Relaxed crystal structures

Ba5OS4 (I4), relaxed in r2SCAN+rVV10:
{"group": "I4", "cell": {"a": 9.801, "c": 6.342}, "sites": [["Ba", "2a", 0, 0, 0], ["Ba", "8c", 0.0901, 0.2789, 0.4544], ["O", "2a", 0, 0, 0.4013], ["S", "8c", 0.0945, 0.3002, 0.9507]]}

Ba5Au2O8 (I4/mmm), relaxed in r2SCAN+rVV10:
{"group": "I4/mmm", "cell": {"a": 8.621, "c": 6.965}, "sites": [["Ba", "2a", 0, 0, 0], ["Ba", "8h", 0.2774, 0.2774, 0], ["Au", "4d", 0, 0.5, 0.25], ["O", "16n", 0, 0.264, 0.2345]]}

Ba3ZnO4 (I4/mcm), relaxed in r2SCAN+rVV10:
{"group": "I4/mcm", "cell": {"a": 7.004, "c": 11.978}, "sites": [["Ba", "4a", 0, 0, 0.25], ["Ba", "8h", 0.1579, 0.6579, 0], ["Zn", "4b", 0, 0.5, 0.25], ["O", "16l", 0.1523, 0.6523, 0.36]]}

Ba3ZnO4 (C2/c), no spin, relaxed in r2SCAN+rVV10:
{"group": "C2/c", "cell": {"a": 12.435, "b": 8.342, "c": 6.523, "beta": 117.85}, "sites": [["Ba", "4e", 0, 0.1634, 0.25], ["Ba", "8f", 0.2134, 0.4062, 0.1303], ["Zn", "4e", 0, 0.789, 0.25], ["O", "8f", 0.1044, 0.3293, 0.6492], ["O", "8f", 0.1245, 0.0844, 0.0169]]}
